Relaxed structures: P63/mmc SrCuAs(10-12) on P-4m2 AlInAs2(100) [zincblende (110)]

1 cell of SrCuAs(10-12) on 2 of AlInAs2(100), with [1-210] along [010]; the film is strained by +4.9% and −2.4% in the plane and −0.5% along its normal. The learned potential PET-MAD placed the film on the substrate, for up to three pairs of terminations. DFT then relaxed up to 6 Å on each side of the interface, with the rest of the substrate held and the rest of the film rigid, and the same atoms of each slab alone.

The interface (12 Al, 40 As, 16 Cu, 12 In and 16 Sr atoms), relaxed in r2SCAN+rVV10:
96
Lattice="4.1398 0 0 0 11.7964 0 0 0 60.48" pbc="T T F"
As 2.068 4.077 7.73
As 2.068 9.975 7.73
In 4.138 5.458 8.384
In 4.138 11.357 8.384
Al 2.072 2.947 9.911
Al 2.072 8.846 9.911
As 0.001 1.599 9.976
As 0.001 7.498 9.976
As 2.074 4.267 12.033
As 2.074 10.165 12.033
In 0.004 5.884 12.072
In 0.004 11.782 12.072
As 0 1.601 14.117
Al 2.07 2.949 14.117
As 0 7.499 14.117
Al 2.07 8.847 14.117
In 0 0 16.187
As 2.07 4.297 16.187
In 0 5.898 16.187
As 2.07 10.195 16.187
As 0 1.601 18.257
Al 2.07 2.949 18.257
As 0 7.499 18.257
Al 2.07 8.847 18.257
In 0 0 20.327
As 2.07 4.297 20.327
In 0 5.898 20.327
As 2.07 10.195 20.327
As 0 1.601 22.396
Al 2.07 2.949 22.396
As 0 7.499 22.396
Al 2.07 8.847 22.396
In 0 0 24.466
As 2.07 4.297 24.466
In 0 5.898 24.466
As 2.07 10.195 24.466
Al 2.069 2.923 26.517
As 4.132 7.522 26.504
As 0.001 1.581 26.552
Al 2.065 8.871 26.555
In 4.104 5.853 28.492
As 2.037 4.269 28.583
As 2.085 10.237 28.62
In 0.008 0.028 28.675
As 0.115 7.439 30.577
Al 2.161 8.737 30.575
Al 2.009 2.918 30.652
As 4.08 1.484 30.837
Cu 3.999 9.12 32.407
As 1.972 3.917 32.869
Sr 1.984 0.468 33.064
Sr 4.029 6.116 33.217
Cu 4.043 2.887 33.579
As 1.944 9.06 33.55
As 4.043 1.283 35.405
Cu 1.968 7.247 35.39
Sr 4.035 9.816 35.82
Sr 1.97 3.786 35.887
Cu 1.971 0.469 36.312
As 4.039 6.46 36.333
Cu 4.038 4.782 38.153
As 1.971 10.683 38.156
Sr 4.039 1.407 38.619
Sr 1.97 7.304 38.622
As 1.968 3.918 39.088
Cu 4.038 9.822 39.087
Cu 1.969 2.264 40.919
As 4.041 8.165 40.923
Sr 4.039 4.786 41.389
Sr 1.969 10.685 41.385
As 4.038 1.4 41.855
Cu 1.968 7.304 41.853
As 1.971 5.647 43.689
Cu 4.038 11.542 43.685
Sr 1.97 2.268 44.155
Sr 4.039 8.167 44.151
Cu 4.038 4.786 44.619
As 1.968 10.678 44.621
As 4.041 3.129 46.455
Cu 1.969 9.024 46.451
Sr 1.969 5.649 46.918
Sr 4.039 11.546 46.921
Cu 1.968 2.268 47.385
As 4.038 8.16 47.387
As 1.97 0.61 49.246
Cu 4.038 6.564 49.212
Sr 1.968 9.068 49.631
Sr 4.038 3.165 49.656
As 1.968 5.755 50.151
Cu 4.04 11.597 50.185
Cu 1.972 4.029 51.962
As 4.043 9.952 52.055
Sr 4.036 6.408 52.387
Sr 1.973 0.882 52.528
Cu 1.973 9.283 52.652
As 4.043 3.21 52.787

The strained slab of P63/mmc SrCuAs(10-12) alone (16 As, 16 Cu and 16 Sr atoms), relaxed in r2SCAN+rVV10:
48
Lattice="4.1398 0 0 0 11.7964 0 0 0 33.6" pbc="T T F"
As 1.963 3.816 6.793
Cu 4.033 9.394 6.854
Sr 4.032 6.111 7.011
Sr 1.963 0.627 7.201
As 1.963 8.883 7.522
Cu 4.033 2.971 7.602
As 4.032 1.252 9.423
Cu 1.962 7.21 9.378
Sr 1.962 3.858 9.889
Sr 4.033 9.754 9.916
As 4.032 6.433 10.327
Cu 1.963 0.453 10.352
Cu 4.031 4.767 12.182
As 1.964 10.668 12.186
Sr 4.031 1.392 12.649
Sr 1.962 7.29 12.652
As 1.96 3.903 13.118
Cu 4.031 9.807 13.116
Cu 1.961 2.249 14.949
As 4.034 8.15 14.952
Sr 4.032 4.772 15.418
Sr 1.961 10.67 15.415
As 4.03 1.385 15.884
Cu 1.961 7.289 15.882
As 1.964 5.632 17.719
Cu 4.031 11.527 17.715
Sr 1.962 2.253 18.184
Sr 4.031 8.152 18.181
Cu 4.031 4.771 18.649
As 1.96 10.663 18.651
As 4.034 3.114 20.485
Cu 1.961 9.009 20.481
Sr 1.961 5.634 20.948
Sr 4.032 11.532 20.951
Cu 1.961 2.253 21.415
As 4.03 8.145 21.417
Cu 4.031 6.549 23.242
As 1.962 0.595 23.275
Sr 4.031 3.15 23.686
Sr 1.961 9.053 23.661
As 1.961 5.74 24.181
Cu 4.033 11.582 24.215
Cu 1.965 4.014 25.991
As 4.036 9.937 26.085
Sr 4.028 6.393 26.417
Sr 1.966 0.867 26.558
Cu 1.966 9.268 26.682
As 4.035 3.195 26.817

The interface (12 Al, 40 As, 16 Cu, 12 In and 16 Sr atoms), relaxed in r2SCAN+rVV10:
96
Lattice="4.1398 0 0 0 11.7964 0 0 0 60.48" pbc="T T F"
As 4.136 1.471 7.564
As 4.136 7.369 7.564
Al 2.066 2.555 8.307
Al 2.066 8.454 8.307
In 0.002 0.035 9.795
In 0.002 5.933 9.795
As 2.07 4.321 9.974
As 2.07 10.22 9.974
As 0 1.577 11.961
Al 2.07 2.933 12.016
As 0 7.475 11.961
Al 2.07 8.831 12.016
In 0 0 14.059
As 2.07 4.297 14.059
In 0 5.898 14.059
As 2.07 10.195 14.059
As 0 1.601 16.129
Al 2.07 2.949 16.129
As 0 7.499 16.129
Al 2.07 8.847 16.129
In 0 0 18.199
As 2.07 4.297 18.199
In 0 5.898 18.199
As 2.07 10.195 18.199
As 0 1.601 20.269
Al 2.07 2.949 20.269
As 0 7.499 20.269
Al 2.07 8.847 20.269
In 0 0 22.339
As 2.07 4.297 22.339
In 0 5.898 22.339
As 2.07 10.195 22.339
As 0 1.601 24.409
Al 2.07 2.949 24.409
As 0 7.499 24.409
Al 2.07 8.847 24.409
As 2.071 4.385 26.388
In 0.001 11.723 26.442
As 2.071 10.146 26.499
In 0.001 5.999 26.566
Al 2.073 2.91 28.323
As 0.003 1.566 28.458
As 0.002 7.575 28.726
Al 2.072 8.94 28.665
As 2.071 4.07 30.352
In 0.001 5.614 30.513
In 0.005 0.186 30.667
As 2.074 10.255 30.85
Cu 2.079 0.4 32.586
As 0.007 6.128 33.088
Sr 0.007 9.306 33.172
Sr 2.078 3.68 33.27
As 0.009 1.03 33.597
Cu 2.077 6.985 33.825
Cu 0.008 2.714 35.521
As 2.078 8.68 35.567
Sr 2.079 0.136 35.966
Sr 0.008 6.109 36.08
As 2.078 3.483 36.481
Cu 0.009 9.484 36.463
Cu 2.077 5.176 38.309
As 0.01 11.07 38.312
Sr 0.008 2.653 38.778
Sr 2.077 8.551 38.775
Cu 2.077 0.135 39.242
As 0.006 6.039 39.244
As 2.079 1.792 41.078
Cu 0.007 7.694 41.075
Sr 2.078 5.171 41.544
Sr 0.007 11.069 41.541
Cu 0.007 2.653 42.008
As 2.076 8.557 42.01
As 0.01 4.31 43.845
Cu 2.077 10.212 43.841
Sr 2.077 1.79 44.307
Sr 0.008 7.689 44.31
Cu 2.077 5.171 44.775
As 0.006 11.075 44.776
Cu 0.007 0.934 46.607
As 2.079 6.829 46.611
Sr 0.007 4.309 47.073
Sr 2.078 10.207 47.077
As 2.076 1.797 47.543
Cu 0.007 7.689 47.541
Cu 2.077 3.393 49.368
As 0.009 9.348 49.401
Sr 0.007 0.889 49.787
Sr 2.077 6.792 49.812
As 0.007 4.202 50.307
Cu 2.079 10.157 50.341
Cu 0.011 5.929 52.117
As 2.082 0.005 52.211
Sr 2.074 3.55 52.543
Sr 0.012 9.075 52.684
Cu 0.012 0.674 52.808
As 2.081 6.747 52.943
